Relaxed structures: I4/mmm WSi2(001) on P212121 BaSiO3(001)

10 cells of WSi2(001) on 4 of BaSiO3(001), with [110] along [100]; the film is strained by +0.9% and −1.5% in the plane and +0.3% along its normal. The learned potential PET-MAD placed the film on the substrate, for up to three pairs of terminations. DFT then relaxed up to 6 Å on each side of the interface, with the rest of the substrate held and the rest of the film rigid, and the same atoms of each slab alone.

The interface (24 Ba, 72 O, 84 Si and 30 W atoms), relaxed in r2SCAN+rVV10:
210
Lattice="4.5694 0 0 0 22.3061 0 0 0 43.2" pbc="T T F"
O 3.473 2.272 7.092
O 3.473 7.848 7.092
O 3.473 13.425 7.092
O 3.473 19.001 7.092
Ba 1.258 3.793 7.382
Ba 1.258 9.37 7.382
Ba 1.258 14.946 7.382
Ba 1.258 20.523 7.382
O 3.467 5.154 7.879
O 3.467 10.731 7.879
O 3.467 16.308 7.879
O 3.467 21.884 7.879
Si 3.771 1.128 8.148
Si 3.771 6.704 8.148
Si 3.771 12.281 8.148
Si 3.771 17.857 8.148
O 0.84 1.173 8.529
O 0.84 6.749 8.529
O 0.84 12.326 8.529
O 0.84 17.902 8.529
O 3.126 1.515 9.658
O 3.126 7.092 9.658
O 3.126 12.668 9.658
O 3.126 18.245 9.658
Si 1.502 1.656 9.977
Si 1.502 7.233 9.977
Si 1.502 12.809 9.977
Si 1.502 18.386 9.977
O 1.205 3.227 10.166
O 1.205 8.803 10.166
O 1.205 14.38 10.166
O 1.205 19.956 10.166
Ba 3.545 4.535 10.832
Ba 3.545 10.111 10.832
Ba 3.545 15.688 10.832
Ba 3.545 21.264 10.832
O 1.159 0.664 11.181
O 1.159 6.241 11.181
O 1.159 11.817 11.181
O 1.159 17.394 11.181
O 3.412 3.43 13.216
O 3.412 9.006 13.216
O 3.412 14.583 13.216
O 3.412 20.159 13.216
Ba 1.054 1.756 13.539
Ba 1.054 7.333 13.539
Ba 1.054 12.909 13.539
Ba 1.054 18.486 13.539
O 3.398 0.448 14.126
O 3.398 6.024 14.126
O 3.398 11.601 14.126
O 3.398 17.177 14.126
Si 3.098 4.471 14.389
Si 3.098 10.048 14.389
Si 3.098 15.624 14.389
Si 3.098 21.201 14.389
O 1.476 4.358 14.758
O 1.476 9.934 14.758
O 1.476 15.511 14.758
O 1.476 21.087 14.758
O 3.761 4.007 15.848
O 3.761 9.584 15.848
O 3.761 15.16 15.848
O 3.761 20.737 15.848
Si 0.814 3.893 16.216
Si 0.814 9.47 16.216
Si 0.814 15.046 16.216
Si 0.814 20.623 16.216
O 1.114 2.341 16.48
O 1.114 7.917 16.48
O 1.114 13.494 16.48
O 1.114 19.07 16.48
Ba 3.339 1.032 17.067
Ba 3.339 6.609 17.067
Ba 3.339 12.185 17.067
Ba 3.339 17.762 17.067
O 1.127 4.935 17.39
O 1.127 10.512 17.39
O 1.127 16.088 17.39
O 1.127 21.665 17.39
O 3.534 2.28 19.308
Ba 1.307 9.202 19.628
O 3.542 13.237 19.559
O 3.613 18.858 19.605
Ba 1.32 3.767 19.716
O 3.537 7.48 19.728
Ba 1.21 14.882 19.666
Ba 1.259 20.539 19.741
O 3.494 21.901 19.77
O 3.493 10.599 20.11
O 3.379 16.212 20.052
Si 3.847 1.057 20.292
O 0.918 1.091 20.565
O 3.576 4.932 20.637
Si 3.779 12.079 20.628
Si 3.756 17.651 20.636
Si 3.838 6.473 20.945
O 0.773 12.004 21.221
O 0.725 17.398 21.241
O 0.856 6.627 21.426
O 3.191 1.313 21.795
Si 1.542 1.364 22.094
O 3.08 12.409 22.127
O 3.024 17.943 22.113
O 1.698 9.021 22.181
O 1.302 14.338 22.349
O 1.259 2.918 22.403
O 3.15 6.85 22.433
Si 1.516 12.771 22.493
Si 1.654 7.475 22.595
Si 1.444 18.117 22.561
O 1.085 19.649 22.601
O 1.155 0.167 23.034
Ba 4.03 9.954 22.989
Ba 3.659 15.471 23.007
Ba 3.578 3.852 23.162
Ba 3.48 21.075 23.216
O 1.083 12.095 23.915
O 1.199 17.104 23.855
O 1.007 7.375 24.073
Si 1.142 16.804 25.616
Si 1.07 12.172 25.678
Si 3.069 14.258 25.714
Si 3.277 18.839 25.734
Si 3.242 1.082 25.782
Si 3.244 5.517 25.849
Si 1.024 7.729 25.751
Si 2.969 9.909 25.772
Si 1.018 3.283 25.891
Si 1.002 21.121 25.947
W 0.911 14.421 27.05
W 3.3 16.612 27.01
W 0.972 1.051 27.108
W 3.267 3.275 27.13
W 0.963 5.505 27.123
W 3.252 7.731 27.076
W 0.876 9.948 27.122
W 3.254 12.131 27.06
W 0.991 18.883 27.09
W 3.272 21.12 27.12
Si 3.178 9.941 28.343
Si 0.973 12.193 28.344
Si 3.202 14.394 28.291
Si 1.013 16.645 28.321
Si 3.271 18.857 28.317
Si 3.252 1.033 28.357
Si 0.981 3.27 28.387
Si 3.246 5.505 28.368
Si 0.968 7.724 28.381
Si 0.981 21.124 28.395
Si 3.242 12.179 29.649
Si 0.945 14.409 29.64
Si 3.259 16.637 29.638
Si 0.966 1.037 29.665
Si 3.254 3.26 29.667
Si 0.96 5.494 29.668
Si 3.245 7.723 29.665
Si 0.937 9.959 29.664
Si 0.97 18.865 29.653
Si 3.258 21.099 29.657
W 3.246 1.028 30.97
W 0.961 3.259 30.97
W 3.246 5.49 30.97
W 0.961 7.72 30.97
W 3.246 9.951 30.97
W 0.961 12.181 30.97
W 3.246 14.412 30.97
W 0.961 16.643 30.97
W 3.246 18.873 30.97
W 0.961 21.104 30.97
Si 0.962 1.027 32.264
Si 3.247 3.257 32.264
Si 0.962 5.488 32.264
Si 3.247 7.719 32.264
Si 0.962 9.949 32.264
Si 3.247 12.18 32.264
Si 0.962 14.411 32.264
Si 3.247 16.641 32.264
Si 0.962 18.872 32.264
Si 3.247 21.102 32.264
Si 3.249 1.027 33.572
Si 0.965 3.258 33.572
Si 3.249 5.488 33.572
Si 0.965 7.719 33.572
Si 3.249 9.95 33.572
Si 0.965 12.18 33.572
Si 3.249 14.411 33.572
Si 0.965 16.641 33.572
Si 3.249 18.872 33.572
Si 0.965 21.102 33.572
W 0.964 1.028 34.822
W 3.248 3.259 34.822
W 0.964 5.49 34.822
W 3.248 7.72 34.822
W 0.964 9.951 34.822
W 3.248 12.181 34.822
W 0.964 14.412 34.822
W 3.248 16.643 34.822
W 0.964 18.873 34.822
W 3.248 21.104 34.822
Si 3.252 1.028 36.109
Si 0.967 3.258 36.109
Si 3.252 5.489 36.109
Si 0.967 7.72 36.109
Si 3.252 9.95 36.109
Si 0.967 12.181 36.109
Si 3.252 14.411 36.109
Si 0.967 16.642 36.109
Si 3.252 18.873 36.109
Si 0.967 21.103 36.109

The strained slab of I4/mmm WSi2(001) alone (60 Si and 30 W atoms), relaxed in r2SCAN+rVV10:
90
Lattice="4.5694 0 0 0 22.3061 0 0 0 24" pbc="T T F"
Si 3.337 1.024 6.869
Si 1.052 3.254 6.869
Si 3.337 5.485 6.869
Si 1.052 7.716 6.869
Si 3.337 9.946 6.869
Si 1.052 12.177 6.869
Si 3.337 14.408 6.869
Si 1.052 16.638 6.869
Si 3.337 18.869 6.869
Si 1.052 21.099 6.869
W 1.052 1.024 8.122
W 3.336 3.255 8.122
W 1.052 5.485 8.122
W 3.337 7.716 8.122
W 1.052 9.946 8.122
W 3.337 12.177 8.122
W 1.052 14.408 8.122
W 3.336 16.638 8.122
W 1.052 18.869 8.122
W 3.337 21.099 8.122
Si 3.337 1.024 9.391
Si 1.052 3.255 9.391
Si 3.337 5.485 9.391
Si 1.052 7.716 9.391
Si 3.336 9.946 9.391
Si 1.052 12.177 9.391
Si 3.336 14.408 9.391
Si 1.052 16.638 9.391
Si 3.337 18.869 9.391
Si 1.052 21.099 9.391
Si 1.051 1.025 10.685
Si 3.336 3.255 10.685
Si 1.051 5.486 10.685
Si 3.336 7.717 10.685
Si 1.051 9.947 10.685
Si 3.336 12.178 10.685
Si 1.051 14.408 10.685
Si 3.336 16.639 10.685
Si 1.051 18.87 10.685
Si 3.336 21.1 10.685
W 3.335 1.025 11.999
W 1.051 3.256 11.999
W 3.335 5.486 11.999
W 1.051 7.717 11.999
W 3.335 9.947 11.999
W 1.051 12.178 11.999
W 3.335 14.409 11.999
W 1.051 16.639 11.999
W 3.335 18.87 11.999
W 1.051 21.101 11.999
Si 1.052 1.024 13.294
Si 3.336 3.254 13.294
Si 1.052 5.485 13.294
Si 3.336 7.715 13.294
Si 1.052 9.946 13.294
Si 3.336 12.177 13.294
Si 1.052 14.407 13.294
Si 3.336 16.638 13.294
Si 1.052 18.868 13.294
Si 3.336 21.099 13.294
Si 3.339 1.024 14.601
Si 1.054 3.254 14.601
Si 3.339 5.485 14.601
Si 1.054 7.715 14.601
Si 3.339 9.946 14.601
Si 1.054 12.177 14.601
Si 3.339 14.407 14.601
Si 1.054 16.638 14.601
Si 3.339 18.869 14.601
Si 1.054 21.099 14.601
W 1.053 1.025 15.851
W 3.338 3.256 15.851
W 1.053 5.486 15.851
W 3.338 7.717 15.851
W 1.053 9.947 15.851
W 3.338 12.178 15.851
W 1.053 14.409 15.851
W 3.338 16.639 15.851
W 1.053 18.87 15.851
W 3.338 21.1 15.851
Si 3.341 1.024 17.139
Si 1.056 3.255 17.139
Si 3.341 5.486 17.139
Si 1.056 7.716 17.139
Si 3.341 9.947 17.139
Si 1.056 12.177 17.139
Si 3.341 14.408 17.139
Si 1.056 16.639 17.139
Si 3.341 18.869 17.139
Si 1.056 21.1 17.139
